Relaxed structures: amorphous SiO2/HfO2 with an oxide layer of 75% Nb and 25% P

Each slab has the added oxide between SiO2 below and HfO2 above. Learned potentials melted, quenched and relaxed it. DFT then relaxed only its middle, for up to 12 steps.

A slab (Hf24Nb6O116P2Si24), relaxed in r2SCAN:
172
Lattice="10.5 0 0 0 10.5 0 0 0 30" pbc="T T F"
O 7.008 1.477 5.321
O 7.602 4.289 5.354
O 7.91 9.407 5.406
O 3.692 1.853 5.521
O 3.615 4.779 5.621
O 8.846 6.849 5.579
O 2.352 7.379 5.696
O 5.194 10.15 5.725
O 0.074 8.82 5.929
O 2.514 9.981 6.023
Si 6.789 10.482 5.965
Si 7.038 2.917 6.09
Si 9.007 8.393 6.132
Si 7.943 5.652 6.226
Si 3.836 0.393 6.275
Si 3.943 3.288 6.275
Si 2.973 6.073 6.444
Si 1.629 8.667 6.417
O 6.534 6.389 6.538
O 5.534 3.272 6.631
O 1.665 5.462 7.195
O 8.116 2.613 7.256
O 4.109 6.675 7.45
O 2.869 3.189 7.505
O 8.678 5.124 7.59
O 6.96 10.434 7.586
O 8.649 8.45 7.73
O 0.127 3.354 7.809
O 3.984 0.674 7.88
Si 5.672 6.67 7.869
Si 1.584 4.051 7.973
O 1.655 8.47 8.043
Si 9.042 3.619 8.104
Si 7.398 9.168 8.506
O 6.181 8.06 8.565
O 5.913 5.393 8.838
O 1.787 0.7 8.851
Si 3.313 1.704 8.962
O 4.645 2.878 9.057
Si 1.775 9.606 9.286
O 1.901 4.055 9.538
O 9.097 3.232 9.686
Si 5.258 4.211 9.731
O 3.259 9.389 9.921
O 7.486 9.531 10.089
O 1.494 6.367 10.245
O 3.066 1.979 10.527
O 4.119 5.069 10.549
Si 2.543 5.128 10.583
O 0.76 9.263 10.588
O 6.505 3.86 10.683
O 6.494 1.259 10.785
Si 9.749 3.21 11.203
Si 6.594 10.215 11.292
O 0.649 2.368 11.548
O 9.933 4.81 11.52
Si 3.466 9.544 11.52
Si 6.901 2.595 11.579
Si 0.641 5.873 11.594
O 5.066 9.664 11.624
Si 2.184 1.814 11.88
O 8.457 2.666 12.049
O 1.94 4.97 12.098
Si 1.017 8.653 12.119
O 2.524 0.251 12.173
O 2.637 8.32 12.219
O 0.179 7.227 12.297
O 7.239 10.228 12.749
O 3.271 2.605 12.89
O 5.878 2.734 12.852
O 0.494 9.428 13.47
P 4.598 2.44 13.671
O 4.768 1.025 14.207
O 0.994 1.925 14.328
O 5.834 8.402 14.339
Nb 6.243 10.038 14.479
O 4.583 3.612 14.647
O 0.316 4.34 14.614
O 9.359 7.784 14.831
O 1.288 7.321 14.916
Si 0.246 8.651 14.884
O 8.05 0.187 15.136
Nb 9.973 5.987 15.228
P 0.815 2.992 15.326
O 8.27 5.259 15.554
O 2.188 3.433 15.989
O 3.427 8.965 16.212
O 7.296 2.624 16.325
Nb 3.886 4.152 16.422
O 3.206 5.996 16.412
O 0.577 9.186 16.392
O 10.419 2.711 16.546
O 6.024 10.152 16.502
Nb 2.373 7.68 16.61
O 5.702 5.255 16.747
Nb 7.67 0.618 16.89
Nb 7.369 4.304 16.931
O 0.035 6.009 16.883
O 4.686 2.635 17.074
O 8.677 9.835 17.725
O 8.793 4.529 18.339
O 8.625 1.699 18.395
O 1.331 7.656 18.387
O 3.757 4.431 18.535
O 3.878 7.708 18.508
O 6.377 7.757 18.548
O 0.833 0.698 18.584
O 6.368 0.774 18.611
Hf 10.481 9.323 18.555
Hf 10.472 2.504 18.695
O 6.346 4.1 18.739
O 0.997 4.263 18.685
O 3.842 0.667 18.773
O 9.27 7.623 18.779
Hf 5.205 9.486 18.819
Hf 5.243 6.052 18.877
Hf 5.131 2.368 19.035
Hf 10.464 5.981 18.991
Hf 2.391 0.665 20.13
Hf 7.868 0.794 20.127
Hf 2.49 4.244 20.141
Hf 2.635 7.739 20.147
Hf 7.784 7.819 20.097
Hf 7.808 4.187 20.213
O 1.411 9.377 20.208
O 1.449 2.455 20.26
O 6.724 6.01 20.295
O 6.658 9.54 20.29
O 1.457 6.058 20.402
O 9.237 9.648 20.441
O 6.672 2.433 20.517
O 9.295 2.608 20.547
O 3.917 2.613 20.596
O 9.242 5.825 20.615
O 4.027 6.025 20.556
O 4.005 9.375 20.553
O 8.096 0.747 22.244
O 2.846 0.765 22.244
O 8.096 4.248 22.238
O 2.847 4.258 22.237
O 2.846 7.767 22.241
O 8.096 7.751 22.242
O 0.126 0.758 22.439
O 5.376 0.756 22.437
O 0.125 4.255 22.439
O 5.375 4.255 22.433
O 0.123 7.76 22.441
O 5.375 7.759 22.435
Hf 4.26 2.506 22.723
Hf 9.511 2.505 22.725
Hf 4.263 6.007 22.719
Hf 9.513 6.005 22.724
Hf 4.259 9.508 22.726
Hf 9.509 9.507 22.728
Hf 1.596 0.76 23.831
Hf 6.845 0.751 23.828
Hf 1.601 4.258 23.826
Hf 6.848 4.25 23.823
Hf 1.598 7.761 23.828
Hf 6.846 7.751 23.826
O 2.894 2.514 24.199
O 8.14 2.499 24.196
O 2.897 6.011 24.192
O 5.703 6.004 24.247
O 8.145 5.995 24.197
O 2.892 9.512 24.201
O 8.14 9.496 24.202
O 0.451 2.51 24.256
O 5.699 2.504 24.25
O 0.456 6.01 24.25
O 0.449 9.512 24.257
O 5.698 9.504 24.254

A slab (Hf24Nb6O116P2Si24), relaxed in r2SCAN:
172
Lattice="10.5 0 0 0 10.5 0 0 0 30" pbc="T T F"
O 0.666 5.363 5.195
O 9.705 2.914 5.277
O 4.953 0.424 5.635
O 2.442 7.147 5.564
O 10.183 0.298 5.704
O 7.594 1.298 5.715
O 0.193 8.203 5.801
O 2.316 9.972 5.801
Si 10.303 4.247 6.01
O 4.221 5.457 6.043
Si 0.956 6.766 6.018
Si 9.18 1.547 6.053
O 5.508 2.968 6.17
Si 6.073 1.426 6.317
O 6.653 5.391 6.308
O 4.506 8.368 6.263
Si 0.749 9.684 6.267
Si 3.874 9.891 6.338
O 9.153 5.271 6.469
Si 3.725 6.947 6.5
Si 5.353 4.503 6.687
O 0.578 3.699 7.331
Si 7.882 5.614 7.313
O 0.909 6.389 7.617
O 9.308 1.839 7.652
O 6.154 0.969 7.883
O 0.769 9.697 7.9
O 3.804 10.355 7.902
O 7.91 7.113 7.964
O 3.369 6.848 8.097
O 5.13 4.514 8.308
Si 10.492 2.656 8.427
O 7.689 4.542 8.535
O 1.204 1.643 8.805
Si 2.011 6.292 8.803
Si 4.909 0.551 8.852
Si 0.984 0.085 9.229
Si 6.317 4.752 9.394
O 4.386 1.926 9.535
O 2.249 4.829 9.528
Si 7.752 7.183 9.58
O 9.883 3.347 9.749
O 6.422 6.281 9.954
O 1.527 7.242 10.027
O 5.286 10.08 10.085
O 10.149 0.067 10.165
O 9.077 6.468 10.198
O 2.193 10.081 10.188
O 7.661 8.633 10.277
O 6.14 3.705 10.585
Si 4.943 2.655 10.875
Si 2.417 4.395 11.109
Si 10.014 3.403 11.366
O 3.679 3.464 11.459
Si 1.625 7.038 11.638
O 1.091 3.649 11.658
Si 5.253 10.442 11.679
Si 10.015 0.411 11.752
O 5.604 1.529 11.84
Si 9.223 6.249 11.799
Si 2.283 9.906 11.81
O 2.6 5.782 11.94
Si 7.75 8.816 11.91
O 9.578 1.963 11.982
O 9.134 4.628 12.012
O 0.177 6.74 12.286
O 2.199 8.37 12.292
O 8.906 9.88 12.326
O 3.752 10.359 12.28
O 0.993 0.193 12.423
O 6.321 9.444 12.383
O 8.123 7.294 12.457
O 6.51 5.882 14.706
O 7.234 8.379 14.892
O 8.922 6.534 15.31
O 3.433 4.261 15.446
O 0.349 4.435 15.402
P 7.434 6.897 15.406
O 2.148 1.653 15.485
O 3.394 9.914 15.481
Nb 4.952 5.276 15.946
O 4.065 6.942 15.938
O 6.069 3.449 15.998
O 6.791 0.648 16.145
Nb 1.81 3.488 16.16
P 3.006 0.654 16.341
O 1.148 7.618 16.361
Nb 0.079 6.077 16.466
Nb 6.798 9.315 16.595
O 6.904 7.038 16.836
Hf 3.012 8.374 16.811
O 4.149 1.387 16.977
Nb 6.672 2.274 17.208
O 2.029 10.371 17.338
O 1.624 5.249 17.376
O 5.101 9.193 17.489
O 8.358 9.43 17.467
O 8.309 3.017 17.551
O 4.947 4.996 17.689
O 1.572 2.817 17.808
O 9.512 5.826 17.929
O 2.923 8.352 18.893
O 6.752 0.677 18.966
O 10.225 0.704 19.149
O 6.354 3.203 19.061
Hf 8.44 4.484 19.158
O 10.308 8.66 19.247
Hf 1.762 4.395 19.307
O 3.525 3.302 19.38
O 6.723 5.645 19.366
O 3.388 5.744 19.39
Hf 1.441 10.043 19.404
O 3.331 0.372 19.473
O 10.295 3.714 19.463
O 6.819 8.627 19.466
Hf 5.107 9.923 19.513
Hf 8.6 9.89 19.485
Nb 5.001 4.742 19.713
O 1.315 6.118 20.503
O 8.755 6.128 20.573
Hf 6.78 1.999 20.733
Hf 10.25 2.084 20.698
Hf 3.188 7.306 20.685
Hf 3.289 1.902 20.808
Hf 6.93 7.157 20.751
Hf 10.313 7.371 20.77
O 1.444 0.907 20.946
O 8.485 0.883 20.94
O 5.141 0.883 21.039
O 8.349 3.436 21.031
O 5.055 6.179 21.067
O 4.787 8.688 21.094
O 1.627 3.37 21.178
O 1.595 8.683 21.171
O 8.582 8.65 21.224
O 5.139 3.484 21.253
O 6.778 7.533 22.846
O 10.285 7.533 22.842
O 3.279 2.28 22.855
O 6.778 2.284 22.855
O 10.276 2.282 22.86
O 3.279 7.531 22.853
O 3.282 4.807 23.045
O 6.782 4.811 23.043
O 10.284 4.808 23.044
O 6.78 10.061 23.046
O 10.283 10.062 23.039
O 3.284 10.059 23.052
Hf 1.532 3.692 23.339
Hf 5.032 3.694 23.334
Hf 8.531 3.696 23.34
Hf 1.531 8.945 23.331
Hf 5.032 8.945 23.336
Hf 8.532 8.948 23.325
Hf 3.283 1.03 24.441
Hf 6.782 1.032 24.439
Hf 10.281 1.027 24.44
Hf 3.283 6.278 24.436
Hf 6.783 6.283 24.431
Hf 10.285 6.285 24.428
O 1.531 2.324 24.815
O 5.029 2.325 24.81
O 8.525 2.328 24.817
O 1.526 7.576 24.806
O 5.035 7.574 24.808
O 8.533 7.579 24.796
O 1.534 5.134 24.861
O 5.033 5.132 24.859
O 8.534 5.139 24.858
O 1.528 10.382 24.86
O 5.034 10.382 24.867
O 8.534 10.384 24.856

A slab (Hf24Nb6O116P2Si24), relaxed in r2SCAN:
172
Lattice="10.5 0 0 0 10.5 0 0 0 30" pbc="T T F"
O 6.724 8.22 5.133
O 9.567 7.525 5.154
O 1.742 6.793 5.61
O 4.538 7.1 5.654
Si 8.147 7.855 5.922
Si 0.199 6.823 6.133
Si 5.357 8.448 6.071
O 7.968 3.675 6.303
O 10.166 5.298 6.382
Si 3.17 6.574 6.382
O 4.016 9.436 6.413
O 6.979 1.038 6.595
O 5.403 3.307 6.583
O 3.407 5.007 6.634
O 8.493 9.266 6.704
O 7.877 6.436 6.767
Si 6.842 2.643 6.931
Si 8.683 5.002 6.988
O 6.141 8.973 7.428
Si 7.304 10.127 7.416
Si 4.506 4.257 7.55
O 0.11 7.643 7.534
O 3.148 7.397 7.787
Si 3.329 9.028 7.862
O 1.824 9.548 8.111
O 6.963 2.756 8.541
O 5.345 5.358 8.463
O 3.683 3.305 8.561
O 8.854 4.557 8.562
Si 0.592 8.653 8.698
O 7.638 0.006 8.943
O 9.391 1.949 9.188
O 4.172 9.455 9.178
O 10.077 9.801 9.182
Si 8.343 3.196 9.309
Si 9.058 0.431 9.615
O 0.903 7.856 10.035
Si 5.239 5.634 10.083
Si 3.266 3.431 10.161
O 4.448 7.017 10.154
O 1.845 4.196 10.456
Si 4.421 8.565 10.526
O 4.41 4.412 10.749
O 8.094 3.376 10.885
O 3.238 2.015 10.989
O 6.568 5.803 10.991
O 9.101 0.476 11.212
O 10.371 5.966 11.275
Si 0.011 7.56 11.339
O 5.719 8.988 11.373
O 3.173 8.713 11.517
O 9.135 8.376 11.591
Si 0.936 4.78 11.677
O 10.441 3.593 12.152
Si 8.83 3.627 12.311
Si 8.893 9.839 12.328
O 4.948 0.652 12.525
Si 3.453 1.295 12.451
Si 6.788 5.665 12.615
O 0.949 8.068 12.586
O 2.327 0.153 12.832
O 1.819 5.481 12.85
Si 2.322 9.02 12.823
Si 5.859 9.816 12.773
O 8.279 5.056 12.851
O 7.427 10.127 12.882
O 5.759 4.505 13.157
O 8.432 2.476 13.384
O 6.494 7.009 13.422
O 9.956 10.057 13.53
O 3.45 2.428 13.614
O 2.662 8.224 14.182
O 5.476 9.188 14.216
Nb 1.387 6.683 14.347
Nb 4.961 3.356 14.397
O 0.4 4.795 14.88
Si 8.069 2.422 14.957
O 10.418 7.439 15.098
O 6.475 2.442 15.169
O 8.209 8.802 15.204
Nb 6.376 7.771 15.281
Nb 9.717 10.048 15.431
O 8.663 1.083 15.654
O 8.751 3.723 15.682
O 4.306 4.276 15.664
O 7.52 6.332 15.666
O 0.874 0.455 15.784
O 2.435 6.288 15.853
P 10.131 4.351 16.095
O 4.82 6.895 16.084
Hf 8.877 7.336 16.708
O 0.316 3.265 16.945
P 3.487 6.836 16.865
O 9.848 5.509 17.055
O 10.01 9.086 17.14
O 6.899 8.365 17.191
Hf 1.547 1.496 17.309
O 3.159 8.266 17.261
O 3.021 2.818 17.615
O 3.37 5.839 18.015
O 1.953 10.498 18.723
O 8.806 7.458 18.779
O 0.412 1.787 18.857
Nb 3.501 3.919 19.043
O 5.007 10.24 19.019
O 8.281 2.418 19.058
O 5.231 2.546 19.081
O 5.296 4.896 19.121
O 1.444 7.81 19.126
O 4.983 7.752 19.079
Hf 6.662 8.95 19.129
O 8.361 4.818 19.195
O 8.462 10.069 19.179
O 1.529 4.536 19.272
Hf 3.278 8.878 19.265
Hf 10.219 8.881 19.283
Hf 10.122 3.646 19.373
Nb 6.793 3.598 19.669
O 3.088 2.363 20.325
Hf 4.951 1.067 20.52
Hf 1.521 6.307 20.526
Hf 8.517 1.034 20.562
Hf 1.459 1.127 20.553
Hf 5.019 6.405 20.556
Hf 8.552 6.355 20.556
O 6.872 7.521 20.628
O 3.236 7.495 20.827
O 3.383 4.989 20.902
O 10.213 7.52 20.853
O 10.364 10.242 20.9
O 6.761 2.322 21.049
O 10.19 2.37 20.981
O 10.236 5.015 20.975
O 3.224 10.31 20.991
O 6.687 10.311 20.975
O 6.759 4.983 21.083
O 1.503 0.891 22.677
O 5.015 0.892 22.674
O 8.508 0.898 22.674
O 1.512 6.14 22.669
O 5.007 6.143 22.672
O 8.507 6.145 22.669
O 1.509 3.611 22.865
O 5.008 3.613 22.862
O 8.508 3.618 22.869
O 1.506 8.863 22.866
O 5.007 8.865 22.871
O 8.507 8.868 22.865
Hf 3.258 4.729 23.152
Hf 6.757 4.731 23.152
Hf 10.259 4.729 23.152
Hf 3.257 9.977 23.157
Hf 6.757 9.983 23.159
Hf 10.257 9.983 23.158
Hf 1.507 2.144 24.26
Hf 5.009 2.146 24.256
Hf 8.508 2.145 24.261
Hf 1.506 7.391 24.255
Hf 5.006 7.392 24.258
Hf 8.506 7.395 24.254
O 3.26 0.848 24.627
O 10.255 0.85 24.635
O 6.762 0.851 24.634
O 3.258 6.096 24.627
O 6.756 6.099 24.626
O 10.26 6.099 24.623
O 3.258 3.29 24.682
O 6.755 3.293 24.681
O 10.259 3.292 24.684
O 3.254 8.539 24.685
O 6.758 8.541 24.684
O 10.255 8.54 24.682

A slab (Hf24Nb6O116P2Si24), relaxed in r2SCAN:
172
Lattice="10.5 0 0 0 10.5 0 0 0 30" pbc="T T F"
O 8.241 4.316 5.241
O 5.349 4.508 5.373
O 0.232 5.026 5.36
O 10.277 2.437 5.762
O 2.716 5.594 5.774
O 0.695 7.567 5.83
Si 9.689 3.949 5.946
O 0.072 10.287 6.009
Si 6.854 4.629 6.055
O 8.18 1.117 6.202
Si 1.188 6.043 6.178
O 2.595 9.152 6.189
Si 3.985 4.705 6.299
O 5.634 1.477 6.422
O 3.477 3.138 6.537
Si 0.996 9.025 6.497
Si 9.772 1.103 6.561
O 6.851 6.189 6.565
O 5.046 8.304 7.002
Si 7.044 1.832 7.117
Si 4.295 1.884 7.234
O 6.988 3.467 7.207
Si 3.743 9.258 7.338
O 4.532 5.652 7.549
Si 5.669 6.847 7.504
O 3.729 0.395 7.552
O 9.613 4.097 7.573
O 0.929 5.877 7.788
O 0.747 9.041 8.108
O 9.845 1.242 8.212
O 7.288 1.22 8.613
O 4.702 2.615 8.619
Si 10.188 5.199 8.612
O 3.22 8.6 8.732
O 8.946 6.193 8.896
O 6.398 7.083 8.93
Si 1.735 8.993 9.396
Si 10.217 0.793 9.745
Si 7.752 6.773 9.775
O 0.263 4.639 9.997
O 1.066 10.361 10.041
Si 4.822 2.704 10.207
O 8.803 0.17 10.312
Si 7.254 1.016 10.265
O 8.352 8.098 10.47
O 5.646 1.4 10.593
O 0.108 2.113 10.591
O 5.465 4.14 10.569
O 1.862 7.91 10.602
O 3.43 2.667 11.025
O 7.421 5.754 10.961
O 7.856 2.306 11.076
Si 0.18 3.585 11.215
O 6.766 10.098 11.389
Si 6.212 5.01 11.696
O 4.149 8.803 11.843
Si 7.989 8.976 11.752
Si 2.656 8.081 12.013
O 1.428 3.728 12.214
O 9.445 3.94 12.197
Si 8.11 3.085 12.431
O 5.259 6.054 12.444
Si 2.884 3.122 12.468
Si 5.584 9.278 12.476
O 6.816 8.208 12.667
O 9.211 9.381 12.709
O 6.87 4.041 12.82
O 2.819 6.698 12.814
O 1.546 8.945 12.827
O 3.701 4.226 13.309
O 2.87 1.804 13.435
Si 4.026 5.81 13.465
O 8.274 2.112 13.729
O 5.283 10.029 13.85
O 0.377 0.908 13.996
Nb 0.185 9.533 13.966
Nb 2.027 1.243 15.014
O 4.339 6.255 14.972
O 1.728 9.729 15.216
O 9.783 8.469 15.27
Nb 8.111 2.097 15.584
O 6.393 1.389 15.759
Hf 5.333 10.09 15.844
O 2.221 2.973 15.92
O 9.175 0.67 16.03
O 8.211 5.893 16.047
O 3.526 0.63 16.055
O 9.312 3.645 16.102
O 6.825 8.855 16.173
Hf 8.395 7.82 16.495
O 7.017 3.771 16.625
O 3.966 8.66 16.652
O 4.595 3.038 16.766
O 1.02 0.899 16.855
P 8.335 4.598 16.867
Hf 4.129 6.666 16.94
P 3.147 3.457 17.07
O 2.995 4.962 17.094
Hf 2.319 9.787 17.289
O 1.181 8.143 17.536
O 5.543 0.399 17.944
Nb 9.918 0.96 17.889
O 8.006 1.828 17.88
Nb 6.086 2.23 17.885
O 5.799 6.626 17.892
O 8.655 4.822 18.314
O 9.01 7.413 18.339
O 2.767 2.841 18.422
O 10.384 2.578 18.605
O 9.084 9.85 18.615
O 3.458 6.737 18.997
O 3.39 9.999 19.004
O 0.883 10.257 19.031
Nb 0.177 8.294 19.109
O 5.318 2.936 19.348
O 0.461 6.44 19.591
Hf 5.434 6.835 19.874
O 6.674 8.619 19.877
Hf 5.277 10.088 19.886
Hf 8.75 6.152 20.073
O 6.775 0.753 20.328
O 6.913 5.702 20.312
Hf 3.426 3.065 20.379
Hf 0.139 2.955 20.501
O 1.73 4.307 20.475
Hf 2.295 6.292 20.536
Hf 8.268 10.058 20.513
O 1.563 8.357 20.595
Hf 2.282 10.31 20.636
O 1.734 1.727 20.698
O 9.327 8.204 20.843
O 9.571 1.151 20.926
O 4.153 4.985 20.894
O 4.12 1.044 20.95
O 9.585 4.612 20.993
O 4.376 8.363 20.96
O 2.977 2.999 22.599
O 8.226 2.993 22.6
O 2.976 6.494 22.599
O 8.225 6.497 22.599
O 2.975 9.993 22.598
O 8.225 9.995 22.6
O 0.256 2.994 22.795
O 5.505 2.994 22.797
O 0.254 6.49 22.796
O 5.504 6.496 22.794
O 0.252 9.993 22.796
O 5.505 9.995 22.796
Hf 4.393 1.244 23.08
Hf 9.641 1.244 23.082
Hf 4.391 4.745 23.082
Hf 9.641 4.742 23.082
Hf 4.391 8.245 23.081
Hf 9.64 8.241 23.081
Hf 1.729 2.993 24.185
Hf 6.978 2.994 24.186
Hf 1.728 6.491 24.186
Hf 6.977 6.494 24.184
Hf 1.727 9.992 24.183
Hf 6.979 9.994 24.187
O 0.584 1.244 24.608
O 3.025 1.246 24.551
O 5.833 1.244 24.611
O 8.275 1.247 24.557
O 0.582 4.742 24.612
O 3.025 4.747 24.558
O 5.831 4.746 24.609
O 8.272 4.745 24.554
O 0.584 8.242 24.606
O 3.026 8.244 24.556
O 5.834 8.247 24.608
O 8.276 8.244 24.558

A slab (Hf24Nb6O116P2Si24), relaxed in r2SCAN:
172
Lattice="10.5 0 0 0 10.5 0 0 0 30" pbc="T T F"
O 6.974 1.133 5.205
O 1.548 0.157 5.429
O 4.211 0.313 5.386
O 9.504 0.503 5.395
O 8.792 3.213 5.395
Si 8.408 1.641 5.794
O 10.424 8.464 5.923
O 9.564 5.928 6.043
Si 5.689 0.572 6.056
Si 2.854 0.858 6.101
Si 0.152 10.073 6.089
O 3.076 2.492 6.176
Si 8.686 4.574 6.34
O 7.142 5.053 6.322
O 6.045 9.573 6.55
Si 9.586 7.378 6.82
O 4.683 4.481 6.939
O 8.088 7.968 6.919
O 5.433 1.809 7.092
Si 4.251 2.934 7.238
O 8.391 1.663 7.429
Si 5.97 5.375 7.386
O 5.741 6.997 7.465
Si 6.633 8.383 7.463
O 2.651 0.529 7.712
O 0.215 10.229 7.724
O 0.504 2.255 7.767
O 9.149 4.119 7.834
Si 9.465 2.589 8.23
Si 1.196 0.878 8.346
O 10.138 7.206 8.354
O 3.826 2.789 8.778
O 6.43 4.784 8.821
O 6.766 9.087 8.905
Si 0.023 6.763 9.828
O 9.646 2.665 9.851
O 1.302 0.796 9.972
O 10.225 5.212 10.086
Si 3.321 3.307 10.237
O 1.582 7.06 10.218
Si 6.008 4.193 10.26
O 6.164 2.572 10.383
O 1.745 3.63 10.372
Si 6.288 9.309 10.411
O 5.247 0.047 10.516
Si 0.116 3.752 10.628
O 4.411 4.511 10.577
O 9.583 7.627 10.842
O 5.614 7.9 10.881
Si 5.221 1.511 11.197
O 3.7 2.07 11.214
O 7.071 4.865 11.263
O 7.518 9.701 11.354
Si 1.049 0.199 11.486
O 1.877 9.295 11.541
O 9.923 0.13 11.609
Si 1.968 7.688 11.675
O 10.229 3.64 12.186
O 3.421 7.135 12.162
Si 5.011 7.41 12.294
Si 8.652 10.08 12.424
Si 9.712 7.457 12.46
O 5.703 1.493 12.729
O 0.799 7.224 12.725
O 1.483 0.974 12.845
Si 7.33 5.414 12.753
O 8.757 6.226 12.886
O 5.954 6.288 13.007
O 5.156 8.763 13.217
O 9.134 8.752 13.208
O 7.991 0.557 13.541
O 7.792 4.216 13.734
Si 6.537 1.076 14.017
Nb 9.747 3.98 14.024
O 0.78 5.01 14.294
O 10.239 2.291 14.595
P 5.167 9.005 14.749
Nb 1.282 1.13 14.796
O 5.635 10.484 14.859
O 3.042 1.722 15.043
O 6.674 2.317 15.039
O 3.728 8.804 15.242
O 6.163 8.123 15.432
O 0.678 10.016 15.369
O 0.071 7.237 15.786
O 9.574 4.565 15.978
Nb 0.887 5.629 16.176
O 2.471 4.45 16.368
P 6.667 2.45 16.611
O 8.501 9.028 16.628
O 1.329 1.731 16.843
Hf 3.143 2.713 16.813
O 5.189 2.403 16.982
O 7.191 3.861 16.973
Hf 10.352 8.903 16.972
O 7.664 1.415 17.077
O 2.081 6.92 17.255
Nb 3.381 8.538 17.265
O 7.907 6.554 17.473
Hf 6.798 8.409 17.453
O 4.915 9.474 17.521
O 4.824 6.94 17.588
Nb 8.637 4.976 17.722
O 2.069 9.804 17.671
O 0.138 5.344 18.012
O 10.026 10.343 18.544
Hf 1.176 1.059 18.816
O 7.208 9.887 18.782
O 2.789 2.473 18.874
O 10.467 7.884 18.869
Hf 8.297 1.055 19.112
O 10.067 2.303 19.091
O 3.158 7.949 19.239
O 6.655 2.12 19.319
Hf 1.457 6.535 19.343
Nb 4.877 6.549 19.426
O 6.481 7.669 19.374
O 8.57 4.556 19.579
O 3.274 5.349 19.617
O 5.895 5.04 19.661
O 1.535 10.254 20.375
O 1.037 4.928 20.527
Hf 6.581 3.468 20.633
Hf 2.913 3.596 20.596
Hf 10.079 8.98 20.582
Hf 10.083 3.57 20.68
Hf 6.792 9.171 20.676
O 4.946 10.107 20.712
Hf 3.244 9.221 20.813
O 8.525 10.388 20.813
O 1.304 2.419 21.121
O 1.288 7.687 21.115
O 8.371 2.543 21.217
O 4.718 2.832 21.152
O 4.692 7.507 21.181
O 8.466 7.852 21.153
O 3.076 3.647 22.805
O 6.587 3.645 22.807
O 10.084 3.647 22.808
O 3.079 8.895 22.8
O 6.588 8.895 22.802
O 10.082 8.896 22.801
O 3.078 1.118 22.999
O 6.584 1.118 22.997
O 10.08 1.119 23.002
O 3.082 6.367 23
O 6.58 6.366 22.996
O 10.079 6.366 23
Hf 1.329 2.234 23.291
Hf 4.831 2.232 23.284
Hf 8.332 2.236 23.289
Hf 1.329 7.481 23.282
Hf 4.832 7.482 23.285
Hf 8.331 7.484 23.282
Hf 3.079 4.896 24.391
Hf 6.58 4.898 24.39
Hf 10.08 4.896 24.393
Hf 3.079 10.143 24.386
Hf 6.582 10.147 24.387
Hf 10.08 10.143 24.388
O 1.329 0.789 24.817
O 4.831 0.791 24.809
O 8.33 0.793 24.816
O 1.332 3.6 24.767
O 4.827 3.601 24.755
O 8.335 3.601 24.766
O 1.329 6.043 24.814
O 4.832 6.043 24.817
O 8.326 6.045 24.814
O 1.333 8.847 24.756
O 4.832 8.85 24.755
O 8.334 8.85 24.758
